Relaxed surfaces of NbB12 (Fm-3m)

Miller indices refer to the conventional cell with roughly a = 7.3 Å. A slab's termination, or an adsorbate's site, needn't be the most stable one. Unless it was free, the lattice is the bulk crystal's, which may come from another functional.

A (110) slab (96 B and 8 Nb atoms), relaxed in r2SCAN with the first 46 atoms held:
104
Lattice="5.1901 0 0 0 14.6797 0 0 0 25.1601" pbc="T T F"
B 0 3.67 10.815
B 0 11.01 10.815
B 1.713 1.248 10.867
B 3.477 1.248 10.867
B 1.713 6.092 10.867
B 3.477 6.092 10.867
B 1.713 8.588 10.867
B 3.477 8.588 10.867
B 1.713 13.432 10.867
B 3.477 13.432 10.867
B 2.595 0 11.75
B 0.882 2.422 11.698
B 4.308 2.422 11.698
B 0.882 4.918 11.698
B 4.308 4.918 11.698
B 2.595 7.34 11.75
B 0.882 9.762 11.698
B 4.308 9.762 11.698
B 0.882 12.258 11.698
B 4.308 12.258 11.698
Nb 0 0 12.58
B 1.765 3.67 12.58
B 3.425 3.67 12.58
Nb 0 7.34 12.58
B 1.765 11.01 12.58
B 3.425 11.01 12.58
B 2.595 0 13.411
B 2.595 7.34 13.411
B 0.882 2.422 13.462
B 4.308 2.422 13.462
B 0.882 4.918 13.462
B 4.308 4.918 13.462
B 0.882 9.762 13.462
B 4.308 9.762 13.462
B 0.882 12.258 13.462
B 4.308 12.258 13.462
B 1.713 1.248 14.293
B 3.477 1.248 14.293
B 0 3.67 14.345
B 1.713 6.092 14.293
B 3.477 6.092 14.293
B 1.713 8.588 14.293
B 3.477 8.588 14.293
B 0 11.01 14.345
B 1.713 13.432 14.293
B 3.477 13.432 14.293
B 5.091 3.633 7.417
B 5.091 11.046 7.417
Nb 0.069 7.34 7.878
B 2.439 7.34 8.117
B 4.54 2.292 8.18
B 4.46 4.991 8.2
B 4.46 9.688 8.2
B 4.54 12.387 8.18
B 1.045 2.85 8.43
B 0.953 4.576 8.426
B 0.953 10.104 8.426
B 1.045 11.829 8.43
B 2.277 0 8.525
B 3.633 1.041 8.877
B 3.503 6.162 8.95
B 3.503 8.518 8.95
B 3.633 13.638 8.877
B 1.726 5.987 9.048
B 1.726 8.693 9.048
B 1.806 1.486 9.113
B 1.806 13.194 9.113
B 4.842 3.673 9.224
B 4.842 11.006 9.224
B 0.952 0 9.763
B 0.887 7.34 9.928
B 4.45 0 9.996
B 4.361 7.34 9.978
Nb 2.552 3.864 10.294
Nb 2.552 10.816 10.294
Nb 2.638 3.476 14.866
Nb 2.638 11.203 14.866
B 0.829 0 15.182
B 4.303 0 15.233
B 0.74 7.34 15.164
B 4.238 7.34 15.397
B 0.348 3.666 15.936
B 0.348 11.013 15.936
B 3.384 5.854 16.048
B 3.384 8.826 16.048
B 3.464 1.353 16.113
B 3.464 13.327 16.113
B 1.687 1.178 16.21
B 1.687 13.502 16.21
B 1.557 6.298 16.283
B 1.557 8.381 16.283
B 2.913 7.34 16.635
B 4.237 2.764 16.734
B 4.145 4.489 16.73
B 4.145 10.19 16.73
B 4.237 11.916 16.734
B 2.751 0 17.043
B 0.731 2.349 16.96
B 0.65 5.047 16.98
B 0.65 9.632 16.98
B 0.731 12.331 16.96
Nb 5.121 0 17.283
B 0.099 3.706 17.743
B 0.099 10.973 17.743

A (110) slab (48 B and 4 Nb atoms), relaxed in r2SCAN with the first 18 atoms held:
52
Lattice="5.1901 0 0 0 7.3399 0 0 0 24.3297" pbc="T T F"
B 1.713 1.248 10.867
B 3.477 1.248 10.867
B 0 3.67 10.919
B 1.713 6.092 10.867
B 3.477 6.092 10.867
B 0.83 0 11.75
B 4.36 0 11.75
Nb 2.595 3.67 11.75
B 1.713 1.248 12.632
B 3.477 1.248 12.632
B 0 3.67 12.58
B 1.713 6.092 12.632
B 3.477 6.092 12.632
B 2.595 0 13.514
B 0.882 2.422 13.462
B 4.308 2.422 13.462
B 0.882 4.918 13.462
B 4.308 4.918 13.462
B 1.738 0.933 7.459
B 3.452 0.933 7.459
B 1.738 6.407 7.459
B 3.452 6.407 7.459
B 0 3.67 7.743
B 0.876 2.237 8.106
B 4.314 2.237 8.106
B 0.876 5.103 8.106
B 4.314 5.103 8.106
B 2.595 0 8.556
B 1.727 3.67 8.734
B 3.463 3.67 8.734
Nb 0 0 8.822
B 0.93 2.499 9.972
B 4.26 2.499 9.972
B 0.93 4.841 9.972
B 4.26 4.841 9.972
B 2.595 0 10.119
Nb 0 0 13.986
B 1.754 3.67 14.26
B 3.436 3.67 14.26
B 2.595 0 15.336
B 0.876 2.516 15.272
B 4.314 2.516 15.272
B 0.876 4.824 15.272
B 4.314 4.824 15.272
B 1.778 1.381 16.195
B 3.412 1.381 16.195
B 0 3.67 16.222
B 1.778 5.959 16.195
B 3.412 5.959 16.195
B 0.838 0 16.367
B 4.352 0 16.367
Nb 2.595 3.67 16.38

A (210) slab (84 B and 7 Nb atoms), relaxed in r2SCAN with the first 34 atoms held:
91
Lattice="7.3399 0 0 -3.6699 8.2062 0 0 0 26.2687" pbc="T T F"
Nb 0 0 11.198
B 0 2.724 11.165
B 3.67 5.482 11.23
B -1.248 3.84 11.723
B 1.248 3.84 11.723
B 2.422 1.116 11.756
B 4.918 1.116 11.756
B 0 6.532 11.756
B 1.248 2.166 12.281
B 6.092 2.166 12.281
B 0 4.956 12.281
B -1.248 7.648 12.314
B 1.248 7.648 12.314
Nb 3.67 3.282 12.839
B 3.67 6.007 12.806
B 3.67 0.558 12.872
B 0 1.608 13.397
B -1.248 4.398 13.397
B 1.248 4.398 13.397
B -2.422 7.123 13.364
B 2.422 7.123 13.364
B 0 0.033 13.922
B -2.422 5.449 13.922
B 2.422 5.449 13.922
B 1.248 2.724 13.955
B 6.092 2.724 13.955
B 3.67 1.083 14.447
B 0 3.84 14.513
Nb 0 6.565 14.48
B 2.422 2.199 15.005
B 4.918 2.199 15.005
B 3.67 4.891 15.038
B -2.422 7.681 15.038
B 2.422 7.681 15.038
B 3.691 4.547 7.928
B 0.808 6.129 7.974
B -0.72 6.21 8.068
Nb 3.68 2.175 8.325
B 2.374 5.714 8.408
B -2.295 5.722 8.465
B 0.008 0.281 8.627
B -1.249 2.811 8.564
B 1.267 2.82 8.563
B 1.435 1.198 8.702
B 5.918 1.19 8.707
B 3.687 6.818 8.924
B 2.381 3.996 8.97
B 4.987 3.995 8.96
B 0.008 2.023 9.515
B -0.018 7.326 9.504
Nb 0.019 4.544 9.653
B 2.687 0.613 9.854
B 4.654 0.599 9.85
B 2.553 6.221 10.144
B 3.683 3.473 10.174
B -2.559 6.241 10.171
B 2.349 4.514 10.64
B 5.01 4.531 10.629
B 3.676 1.803 10.686
B 1.329 7.231 10.659
B -1.341 7.258 10.676
B -2.442 6.012 15.569
B 2.442 6.012 15.569
B 2.379 0.583 15.655
B 4.961 0.583 15.655
Nb -0.001 1.684 15.748
B 3.67 3.276 15.733
B 0 4.347 16.015
B 3.67 7.15 16.184
B -1.28 5.402 16.562
B 1.28 5.402 16.562
B 0 8.109 16.613
B 2.258 2.681 16.737
B 5.082 2.681 16.737
B 0 6.503 17.08
B -1.115 3.887 17.313
B 1.115 3.887 17.313
Nb 3.67 5.073 17.384
B 2.707 1.017 17.51
B 4.633 1.017 17.51
B 3.67 2.541 17.674
B 3.67 7.447 17.956
B -0.995 5.601 18.279
B 0.994 5.601 18.28
B 1.485 0.247 18.462
B 5.854 0.247 18.461
B -2.177 6.762 18.541
B 2.177 6.761 18.54
B 0 1.043 18.594
B 0 2.673 18.558
B 0 4.219 18.734

A (311) slab (60 B and 5 Nb atoms), relaxed in r2SCAN with the first 26 atoms held:
65
Lattice="5.1901 0 0 -2.595 8.6067 0 0 0 25.8452" pbc="T T F"
B -0.83 7.042 11.108
B 0.83 7.042 11.108
B 0.882 2.864 11.816
B 4.308 2.864 11.816
B 0 0.031 11.86
B -1.713 5.712 11.86
B 1.713 5.712 11.86
Nb 2.595 0.782 12.214
B 0 1.534 12.569
B -0.882 4.46 12.569
B 0.882 4.46 12.569
B -1.713 7.308 12.613
B 1.713 7.308 12.613
B 1.765 3.13 13.321
B 3.425 3.13 13.321
B -0.882 7.558 14.029
B 0.882 7.558 14.029
B 0.882 1.8 14.073
B 4.308 1.8 14.073
B 0 4.726 14.073
Nb 2.595 5.477 14.427
B 1.713 0.548 14.782
B 3.477 0.548 14.782
B -0.882 3.396 14.826
B 0.882 3.396 14.826
B 0 6.228 14.782
B 0.962 4.764 7.427
B 3.012 2.361 7.562
B -0.595 5.123 7.617
B 0.013 7.85 7.685
B 1.99 3.621 7.861
B 2.77 0.814 8.028
B -1.056 6.626 8.027
B 0.683 6.338 8.088
B 3.683 3.77 8.159
Nb 2.623 8.412 8.235
B 4.447 2.294 8.751
B 0.976 2.357 8.761
B 1.76 1.029 9.554
B 3.536 1.057 9.627
B 2.575 3.975 9.577
B -1.766 6.784 9.602
B 1.64 6.755 9.568
Nb -0.111 5.066 10.092
B 3.558 2.687 10.326
B 2.565 5.451 10.345
B 1.748 2.618 10.368
B -1.699 8.4 10.352
B 1.718 8.375 10.362
B -1.745 7.77 15.554
B 1.73 7.802 15.574
B 3.323 3.771 16.124
Nb -0.043 1.739 16.32
B 1.678 3.357 16.336
B 0.881 6.395 16.333
B 2.696 0.836 16.368
B -0.856 6.482 16.451
B 1.749 5.119 17.039
B 2.952 2.397 17.055
B 3.42 5.21 17.089
B -0.967 8.181 17.125
B 0.927 7.974 17.164
B 0.562 3.888 17.457
B 2.574 8.224 17.525
B -1.03 3.545 17.612

A (331) slab (84 B and 7 Nb atoms), relaxed in r2SCAN with the first 35 atoms held:
91
Lattice="5.1901 0 0 2.595 11.3115 0 0 0 26.6344" pbc="T T F"
B 1.713 2.798 11.33
B 3.477 2.798 11.33
B 3.477 10.347 11.364
B 6.903 10.347 11.364
Nb 2.595 5.358 11.633
B 1.713 0.369 11.903
B 3.477 0.369 11.903
B 3.477 7.918 11.936
B 6.903 7.918 11.936
B 5.19 5.549 12.442
B 0.83 1.786 12.475
B 4.36 1.786 12.475
B 2.595 9.335 12.509
B 1.713 3.203 13.048
B 3.477 3.203 13.048
B 4.308 6.965 13.014
B 6.072 6.965 13.014
Nb 5.19 9.525 13.317
B 1.713 0.774 13.62
B 3.477 0.774 13.62
B 4.308 4.537 13.587
B 6.072 4.537 13.587
B 2.595 9.716 14.126
B 2.595 2.191 14.193
B 1.765 5.953 14.159
B 3.425 5.953 14.159
B 4.308 7.37 14.732
B 6.072 7.37 14.732
B 3.477 11.133 14.698
B 6.903 11.133 14.698
Nb 5.19 2.381 15.001
B 4.308 4.941 15.304
B 6.072 4.941 15.304
B 3.477 8.704 15.271
B 6.903 8.704 15.271
B 2.686 0.598 7.436
B 5.501 4.364 7.606
B 3.171 2.098 7.847
B 4.191 5.245 7.957
B 5.664 5.914 8.125
B 1.502 1.564 8.224
B 4.101 3.466 8.188
B 5.932 10.823 8.53
B 0.739 3.042 8.563
B 4.231 11.21 8.624
Nb 5.239 8.281 8.746
B 1.522 4.654 8.835
B 2.643 8.48 8.963
B 3.159 4.676 9.075
B 2.867 1.006 9.224
B 6.88 9.861 9.521
B 3.472 9.965 9.538
B 4.283 6.077 9.567
B 6.066 6.172 9.743
Nb 5.209 1.019 10.223
B 5.955 3.619 10.211
B 4.193 3.777 10.195
B 1.741 7.534 10.215
B 3.506 7.48 10.157
B 2.635 1.381 10.796
B 5.226 5.104 10.807
B 4.35 8.915 10.757
B 6.03 8.938 10.799
B 2.559 2.636 15.827
B 5.15 6.359 15.838
B 4.35 10.113 15.835
B 6.03 10.136 15.877
B 0.854 0.206 16.42
B 3.592 3.963 16.439
B 1.83 4.121 16.423
Nb 2.576 6.72 16.411
B 4.279 0.26 16.477
B 1.719 1.568 16.892
B 3.502 1.662 17.067
B 6.908 9.086 17.097
B 3.501 9.19 17.114
B 4.918 6.733 17.41
B 4.626 3.064 17.559
B 2.547 10.571 17.671
B 1.073 3.085 17.799
Nb 5.141 10.77 17.888
B 6.15 7.841 18.01
B 1.857 4.697 18.071
B 4.449 8.228 18.104
B 3.684 4.274 18.446
B 6.283 6.175 18.41
B 2.121 1.825 18.509
B 3.594 2.495 18.677
B 4.615 5.642 18.787
B 2.284 3.375 19.028
B 5.099 7.141 19.198
